Relaxed structures: amorphous In59Sn31Zn10 oxide

A learned potential made each cell by melting and quenching, and DFT then relaxed it at 0 K.

A cell of the glass, with its volume free (In22O61Sn12Zn4), relaxed in r2SCAN+rVV10:
99
Lattice="10.8584 0 0 0 10.8584 0 0 0 10.8584" pbc="T T T"
O 10.278 6.322 0.035
O 2.879 1.672 0.389
O 8.665 1.695 0.456
In 4.683 2.726 0.523
In 9.026 10.548 0.788
O 1.541 8.925 0.877
O 9.505 8.497 1.005
Sn 7.776 3.425 1.195
Sn 0.329 4.993 1.297
O 1.977 6.327 1.37
In 8.46 6.531 1.351
Sn 3.456 8.19 1.633
In 1.997 0.492 1.81
O 3.772 10.189 1.823
O 6.248 2.041 1.951
O 9.352 4.483 1.967
O 6.783 5.044 1.981
O 5.692 8.264 1.952
In 5.922 10.42 1.959
O 10.802 0.013 2.111
In 0.185 8.699 2.484
O 7.928 10.333 2.631
O 3.906 3.026 2.754
O 3.944 6.626 2.87
O 10.782 6.61 2.868
O 1.228 4.362 3.049
O 8.008 7.197 3.329
In 5.933 6.5 3.354
Sn 2.034 6.21 3.561
O 2.129 8.284 3.581
O 1.615 1.383 3.702
Sn 5.338 2.18 3.836
O 5.535 0.22 3.994
Sn 2.433 3.203 4.174
In 10.502 0.555 4.26
In 7.792 9.102 4.294
O 10.639 9.299 4.447
O 9.171 2.023 4.648
In 9.616 6.449 4.617
O 3.126 5.047 4.827
O 6.651 2.892 5.087
O 5.919 8.547 5.149
O 8.873 4.727 5.326
O 3.879 2.199 5.382
O 5.918 5.844 5.432
O 0.727 6.697 5.431
Sn 1.47 8.687 5.558
In 4.718 10.137 5.736
O 2.666 10.309 5.739
O 1.373 3.246 5.868
O 8.525 10.285 5.862
O 8.514 7.66 5.96
Zn 1.989 1.262 6.118
In 7.807 1.312 6.138
In 10.2 3.259 6.097
Sn 7.133 4.439 6.289
O 0.051 1.009 6.427
In 3.958 5.586 6.645
O 2.821 7.571 6.656
O 5.895 0.734 6.849
In 6.439 7.52 6.953
O 0.316 9.235 7.141
Sn 9.197 8.981 7.324
O 8.312 3.029 7.351
Zn 1.127 6.231 7.416
In 4.525 2.22 7.502
O 5.416 4.049 7.478
O 10.671 4.751 7.748
O 7.471 5.719 7.838
O 4.845 9.504 7.86
O 2.53 1.803 8.08
O 2.613 4.97 8.156
O 4.927 6.703 8.203
O 7.393 8.941 8.192
In 0.536 0.182 8.339
O 8.053 0.67 8.491
O 9.86 7.599 8.632
In 3.328 8.334 8.62
In 1.26 3.44 8.695
Sn 6.296 10.595 8.803
O 10.644 2.005 9.032
In 9.225 5.708 9.016
O 2.147 9.997 9.169
Sn 8.679 2.342 9.345
O 1.591 7.197 9.251
O 4.997 1.231 9.414
In 6.018 5.157 9.418
Zn 3.174 0.595 9.692
O 10.175 10.046 9.792
O 8.991 4.08 10.229
O 6.629 3.24 10.334
In 2.771 5.751 10.306
Sn 0.138 8.233 10.262
O 7.296 6.591 10.437
O 4.395 4.591 10.575
O 4.084 7.703 10.609
O 1.351 4.166 10.665
Zn 6.1 8.039 10.846
O 6.611 10.001 10.758

A cell of the glass, with its volume free (In24O64Sn12Zn4), relaxed in r2SCAN+rVV10:
104
Lattice="11.0907 0 0 0 11.0907 0 0 0 11.0907" pbc="T T T"
In 4.049 7.587 0.161
In 7.515 7.808 0.242
In 10.88 1.294 0.459
O 7.066 3.088 0.575
Zn 0.326 7.988 0.669
O 9.845 3.119 0.837
O 10.608 6.119 0.904
O 4.302 2.981 1.152
O 4.307 5.845 1.239
O 3.023 0.037 1.342
O 1.448 2.47 1.261
In 5.537 10.55 1.251
O 5.784 8.492 1.44
Sn 0.432 4.312 1.452
O 2.433 7.876 1.597
In 5.841 4.486 1.749
O 7.249 6.135 1.667
In 8.207 2.014 2.14
O 11.077 9.255 2.113
O 7.617 11.042 2.088
O 10.148 0.787 2.269
O 8.458 8.288 2.31
Sn 3.108 1.874 2.42
In 9.243 6.346 2.628
Sn 9.321 10.068 2.645
O 1.806 5.017 2.777
In 1.929 9.868 2.754
O 4.922 0.669 2.917
Sn 3.208 6.448 2.857
O 6.803 3.303 3.191
O 10.271 4.631 3.157
In 6.479 7.531 3.232
O 1.721 0.843 3.545
O 3.847 9.055 3.691
O 4.976 6.225 3.871
O 3.779 3 3.962
O 9.029 2.235 4.171
O 7.827 5.966 4.31
In 11.009 1.463 4.469
O 2.266 6.939 4.537
O 6.638 9.19 4.514
Sn 5.108 10.494 4.452
Zn 5.497 2.383 4.648
In 0.627 5.47 4.577
O 9.695 10.476 4.616
Sn 8.032 3.885 4.702
O 10.2 7.064 4.694
O 1.318 9.587 4.769
O 0.903 3.324 5.079
O 6.376 0.698 5.339
Sn 2.921 8.625 5.547
In 10.824 8.821 5.737
In 2.852 3.408 5.837
O 6.392 3.737 5.793
In 7.905 10.461 5.765
O 3.687 10.567 5.837
Zn 5.144 6.128 5.855
Sn 8.7 6.514 6.147
O 9.149 4.515 6.203
O 8.778 8.568 6.419
O 3.619 5.211 6.514
O 4.357 2.255 6.65
O 0.466 5.579 6.631
O 10.75 1.578 6.66
O 4.506 8.02 6.691
O 6.777 6.366 6.859
O 1.57 7.97 6.908
In 10.917 3.646 7.08
Zn 5.812 3.239 7.519
In 4.006 0.548 7.597
O 8.495 10.881 7.74
In 2.157 5.84 7.837
O 1.871 3.615 7.908
O 10.878 9.608 7.995
O 9.106 6.658 8.144
O 5.711 10.465 8.104
In 10.445 0.563 8.372
O 2.864 10.05 8.402
Sn 4.725 8.737 8.591
In 9.005 8.735 8.605
O 6.998 2.208 8.811
In 6.714 5.745 8.808
Sn 1.403 8.6 8.8
O 10.172 3.953 9.063
O 5.286 4.266 9.124
O 0.701 6.755 9.213
O 3.195 7.419 9.192
Sn 7.246 0.233 9.289
O 3.6 1.586 9.554
O 0.911 1.088 9.813
Sn 10.1 5.895 9.833
O 5.883 7.409 9.753
In 2.024 2.987 9.87
O 7.638 9.5 9.994
O 9.192 1.03 10.074
In 8.53 3.18 10.142
O 8.145 5.314 10.247
In 5.328 2.587 10.442
In 2.682 10.883 10.426
O 9.536 7.817 10.506
O 4.361 9.535 10.527
O 1.159 9.374 10.6
O 1.267 4.631 10.741
O 6.038 0.662 10.809

A cell of the glass, with its volume free (In22O61Sn12Zn4), relaxed in r2SCAN+rVV10:
99
Lattice="10.9477 0 0 0 10.9477 0 0 0 10.9477" pbc="T T T"
O 1.157 8.787 0.049
O 7.144 7.698 0.192
O 3.923 8.818 0.312
O 2.243 6.322 0.529
In 0.312 10.585 0.505
O 10.767 1.697 0.577
O 4.861 6.294 0.809
Sn 4.1 10.747 0.896
Sn 3.503 4.775 1.048
O 10.315 6.661 1.035
O 2.212 0.455 1.057
O 4.623 1.674 1.389
Sn 9.093 2.182 1.459
In 5.57 8.13 1.508
O 6.047 10.187 1.486
O 7.498 5.323 1.601
O 1.985 3.691 1.826
In 1.095 7.611 1.772
O 7.137 2.384 2.025
O 9.852 3.838 2.326
Sn 9.234 5.901 2.475
O 0.452 9.628 2.594
O 8.936 0.637 2.801
O 4.501 4.298 2.875
In 1.892 0.243 3.138
In 6.849 0.338 3.059
In 6.65 4.11 3.064
O 3.659 10.088 3.079
Zn 4.217 2.325 3.178
O 8.799 7.8 3.202
O 0.456 1.677 3.337
Sn 0.773 3.701 3.378
O 2.373 7.242 3.362
O 5.526 7.422 3.472
O 0.05 5.708 3.691
O 8.155 5.342 4.108
In 10.073 9.113 4.128
O 5.508 1.309 4.235
In 3.888 8.402 4.309
O 2.902 1.54 4.582
In 9.782 1.531 4.653
In 7.263 7.455 4.669
O 7.13 9.668 4.658
O 2.24 4.431 4.812
O 6.092 4.008 5.015
Sn 1.466 6.437 5.004
O 10.642 3.348 5.133
In 4.373 5.062 5.092
Zn 4.364 0.245 5.335
O 0.557 8.203 5.394
O 7.902 1.7 5.507
O 9.663 10.585 5.5
In 9.55 5.016 5.656
O 3.348 6.767 5.776
O 8.855 7.095 6.131
O 4.373 9.38 6.091
O 6.034 6.665 6.235
Sn 7.684 10.771 6.203
In 2.541 2.563 6.347
In 6.412 2.759 6.596
O 0.377 5.81 6.633
O 4.279 3.702 6.886
O 5.947 0.622 6.96
O 8.294 4.362 7.193
O 3.232 0.661 7.301
In 10.535 7.833 7.352
In 4.557 7.543 7.481
In 7.562 6.294 7.719
O 0.121 9.773 7.744
O 9.449 1.884 7.948
O 1.534 3.122 7.971
O 8.278 10.212 7.988
Zn 1.836 10.49 8.021
Sn 4.73 10.507 8.194
In 1.334 5.106 8.429
O 5.932 8.922 8.486
O 3.155 9.061 8.555
Sn 9.958 0.166 8.715
O 6.481 3.013 8.687
O 3.257 6.238 8.662
O 8.958 7.491 8.811
In 4.532 4.32 8.873
O 5.844 6.041 8.896
Sn 8.711 3.41 8.994
O 0.71 6.985 9.077
O 0.899 0.619 9.448
O 10.623 4.171 9.616
In 7.763 9.007 9.69
O 8.242 5.175 9.858
O 4.919 0.46 9.985
Sn 2.537 7.726 10.019
Zn 10.006 6.255 10.126
In 1.161 2.61 10.165
O 2.841 3.892 10.187
O 9.348 10.268 10.445
O 8.19 2.21 10.583
In 6.081 2.095 10.818
Sn 6.573 5.758 10.812
O 5.347 4.045 10.896

A cell of the glass, with its volume free (In24O64Sn12Zn4), relaxed in r2SCAN+rVV10:
104
Lattice="11.0507 0 0 0 11.0507 0 0 0 11.0507" pbc="T T T"
Sn 2.829 5.426 0.141
O 7.216 6.977 0.145
O 9.71 7.951 0.262
In 0.824 8.136 0.317
O 10.864 10.513 0.636
O 2.399 9.615 0.65
O 5.85 4.097 0.803
O 2.984 3.573 0.923
O 0.836 5.73 0.898
Sn 7.333 8.833 0.878
Sn 1.604 0.455 1.189
O 6.324 10.81 1.167
Sn 4.702 2.575 1.431
In 5.669 6.136 1.377
O 9.051 1.271 1.575
In 4.337 9.903 1.601
O 0.788 2.275 1.788
O 9.13 5.262 1.814
O 3.536 0.88 1.887
O 3.567 6.209 1.891
O 5.796 8.246 2.128
O 8.34 9.601 2.447
O 0.596 7.9 2.491
Sn 7.461 0.501 2.649
Sn 10.883 5.931 2.624
O 6.206 2.079 2.711
In 10.361 9.617 2.707
In 2.083 3.502 2.909
O 0.86 0.008 3.108
O 6.483 5.578 3.267
In 10.474 1.896 3.355
O 4.086 3.317 3.399
In 2.633 7.316 3.422
O 3.447 9.279 3.38
Sn 8.304 4.998 3.704
O 10.124 4 3.798
O 1.451 5.411 3.783
O 6.009 10.753 3.871
O 8.69 1.042 4.117
O 9.59 6.592 4.093
Zn 4.837 5.038 4.196
In 5.651 8.689 4.255
In 4.891 1.48 4.354
O 4.357 6.904 4.608
O 1.161 2.71 4.684
In 1.975 10.193 4.736
O 10.611 9.564 4.786
O 7.724 3.649 5.054
O 1.845 8.139 5.318
O 3.212 0.745 5.354
Zn 10.92 7.723 5.509
O 7.177 8.162 5.54
In 0.331 4.464 5.556
Sn 8.089 1.586 5.98
O 4.668 4.327 5.971
O 10.137 1.412 6.143
O 6.048 1.881 6.075
O 4.654 9.472 6.089
Zn 1.246 1.767 6.421
In 3.616 7.622 6.47
O 10.727 6.1 6.589
Zn 8.471 7.154 6.593
Sn 10.084 10.472 6.55
Sn 6.492 3.94 6.681
O 8.079 10.759 6.716
O 1.084 10.815 6.801
O 7.464 5.61 7.148
O 9.876 8.551 7.117
O 2.528 5.971 7.18
In 6.53 9.252 7.205
In 3.944 0.203 7.27
O 0.387 3.461 7.484
O 7.989 2.831 7.599
In 3.493 4.162 7.713
O 2.805 2.099 7.784
O 5.066 7.521 8
O 5.734 10.916 8.293
In 0.917 6.415 8.411
O 3.077 9.632 8.396
In 9.542 3.864 8.497
O 5.477 4.144 8.501
O 7.665 7.97 8.526
In 1.235 10.349 8.943
O 10.172 10.839 8.902
In 6.459 6.246 8.991
O 0.436 8.415 9.243
In 9.408 8.799 9.257
In 1.308 2.677 9.395
O 10.387 5.569 9.365
O 2.278 4.483 9.463
In 3.964 8.181 9.66
O 7.912 4.732 9.761
O 10.348 2.51 9.983
O 7.7 1.505 10.075
In 6.539 3.234 10.084
Sn 6.223 0.111 10.181
O 2.262 7.092 10.185
O 1.768 0.872 10.252
O 4.705 6.216 10.461
O 8.069 10.049 10.464
O 5.062 1.739 10.613
Sn 9.512 0.79 10.683
O 5.297 9.335 10.698
In 9.128 5.951 10.949

A cell of the glass, with its volume free (In22O61Sn12Zn4), relaxed in r2SCAN+rVV10:
99
Lattice="10.8969 0 0 0 10.8969 0 0 0 10.8969" pbc="T T T"
O 8.332 6.436 0.12
O 3.384 1.33 0.226
Sn 10.364 6.711 0.26
O 4.927 4.01 0.413
In 10.196 2.911 0.473
O 6.537 9.157 0.495
Sn 10.836 10.226 0.733
O 8.983 0.171 0.793
O 4.888 6.86 0.786
O 0.491 1.217 0.951
O 8.208 3.141 1.145
O 9.847 8.487 1.229
O 2.187 3.687 1.307
In 3.062 8.01 1.385
In 7.059 7.463 1.532
In 4.685 0.097 1.587
O 1.357 9.342 1.913
O 0.136 6.399 2.145
In 4.687 5.155 2.174
In 1.818 1.832 2.348
O 10.552 3.488 2.513
O 2.732 6.186 2.498
O 4.302 9.157 2.622
In 8.124 10.658 2.646
O 6.738 5.811 2.727
O 6.282 0.683 2.837
Sn 1.205 4.798 2.781
O 3.676 1.299 3.034
In 8.539 3.582 3.18
Sn 0.062 8.233 3.155
O 7.203 8.826 3.251
O 9.918 9.957 3.593
O 6.465 3.469 3.769
O 2.237 3.466 4.014
O 8.555 1.507 4.05
O 4.475 5.469 4.219
O 1.135 1.07 4.261
Zn 3.048 6.769 4.412
O 9.704 7.23 4.372
O 1.524 8.022 4.511
In 5.143 9.198 4.487
Sn 6.501 1.634 4.621
O 0.316 5.07 4.694
Sn 6.402 5.382 4.73
O 8.369 4.865 4.93
Sn 3.071 1.444 4.956
In 8.246 8.461 5.045
In 10.207 0.548 5.186
O 3.603 10.486 5.351
O 6.428 10.601 5.408
O 6.458 7.391 5.528
O 4.81 2.225 5.667
In 1.036 3.509 5.822
O 3.864 7.918 5.787
Sn 9.85 5.798 5.962
In 2.162 9.265 6.107
O 8.949 10.002 6.254
O 7.17 2.456 6.435
O 10.265 2.25 6.63
O 2.294 2.164 6.671
O 5.566 5.053 6.653
O 0.506 10.498 6.77
O 9.032 7.349 6.9
In 5.091 7.099 7.226
O 0.778 5.124 7.274
In 7.188 10.339 7.33
Sn 5.495 3.211 7.364
O 9.071 4.764 7.684
O 1.336 8.156 7.728
Sn 8.581 2.726 7.856
In 10.201 8.976 7.898
In 1.105 1.123 8.13
O 2.777 10.65 8.297
O 7.841 0.933 8.572
O 5.614 9.823 8.565
O 4.385 2.446 8.798
Zn 0.01 4.123 8.83
In 1.749 6.278 8.764
In 8.278 6.613 8.844
O 3.668 7.574 8.779
O 8.316 9.028 8.839
O 6.903 3.576 8.872
O 6.195 6.763 8.976
O 10.363 7.082 9.189
In 4.427 0.441 9.41
O 9.824 2.528 9.374
O 1.451 2.727 9.356
O 3.225 4.949 9.397
Sn 2.275 9.048 9.386
O 0.438 10.071 9.678
Zn 4.849 5.757 10.05
Zn 5.344 8.414 10.002
In 7.637 10.473 10.224
Sn 3.08 3.202 10.408
O 1.642 7.491 10.643
O 0.024 4.834 10.658
In 6.621 2.864 10.814
O 3.701 9.527 10.782
O 6.023 0.874 10.853

A cell of the glass, with its volume free (In22O60Sn12Zn3), relaxed in r2SCAN+rVV10:
97
Lattice="10.8731 0 0 0 10.8731 0 0 0 10.8731" pbc="T T T"
In 5.978 6.12 0.034
O 10.598 2.612 0.134
In 10.459 7.77 0.068
O 9.778 5.804 0.228
O 3.975 1.717 0.56
O 9.175 10.702 0.638
O 6.171 8.017 0.77
Sn 7.744 9.288 0.825
O 1.173 0.535 1.052
O 3.876 9.888 1.129
Sn 3.937 3.695 1.205
Zn 7.319 3.222 1.338
O 1.25 8.276 1.276
O 7.304 5.223 1.654
O 4.477 5.679 1.717
O 1.398 5.145 1.781
In 10.089 1.211 1.878
O 9.239 8.023 1.866
Zn 9.098 5.867 2.031
In 2.96 0.679 2.217
O 8.138 1.898 2.384
O 5.571 3.356 2.495
In 5.163 8.714 2.523
O 7.012 9.71 2.624
In 2.028 7.029 2.741
O 2.871 2.957 2.805
Sn 5.957 5.271 3.229
O 4.828 0.699 3.341
O 0.043 2.459 3.258
In 6.933 0.69 3.524
Sn 1.116 4.079 3.534
O 10.218 5.347 3.499
Sn 10.049 8.793 3.54
O 3.53 8.231 3.647
O 9.975 10.723 3.592
O 6.101 7.196 3.744
O 2.148 0.158 4.022
O 2.331 5.553 4.143
O 0.901 8.191 4.217
In 4.407 2.495 4.371
O 7.428 4.847 4.667
O 8.903 7.679 4.697
In 0.561 1.171 4.846
O 4.858 4.544 4.937
In 2.561 9.333 5.166
O 6.607 1.909 5.285
Sn 9.326 5.661 5.271
O 6.834 10.15 5.258
O 1.592 3.073 5.36
In 6.953 8.092 5.44
In 3.303 5.857 5.837
O 9.733 3.749 5.908
O 9.842 0.897 6.151
O 4.2 1.553 6.191
O 0.234 5.881 6.167
In 8.37 2.298 6.299
Sn 6.349 4.971 6.457
O 5.17 6.685 6.468
Sn 5.831 0.352 6.622
O 7.889 6.381 6.645
O 1.406 10.536 6.561
O 4.248 9.871 6.713
O 2.715 7.764 6.772
In 0.631 3.848 7.109
In 10.386 10.256 7.386
O 9.945 8.294 7.535
In 2.874 0.816 7.578
O 7.523 3.776 7.586
O 4.904 4.045 7.642
O 2.323 5.2 7.616
In 0.844 7.077 7.648
O 6.539 8.713 7.589
Sn 4.574 8.148 7.843
O 7.383 1.032 7.871
O 1.606 2.325 8.383
In 8.104 7.582 8.401
O 4.845 1.128 8.673
O 10.59 4.7 8.821
In 6.148 2.801 8.884
Sn 3.674 4.802 9.018
O 10.284 0.508 9.089
O 4.387 6.627 9.311
Zn 8.724 4.557 9.355
O 7.339 5.912 9.369
O 4.287 9.165 9.525
O 1.174 7.697 9.553
O 2.407 10.861 9.552
In 8.387 0.883 9.868
Sn 0.975 1.338 10.074
O 8.735 8.58 10.077
O 7.762 2.876 10.269
Sn 4.677 0.098 10.402
O 5.164 4.105 10.382
O 2.568 4.088 10.51
In 2.472 8.959 10.608
O 6.644 10.777 10.67
In 0.518 4.544 10.821
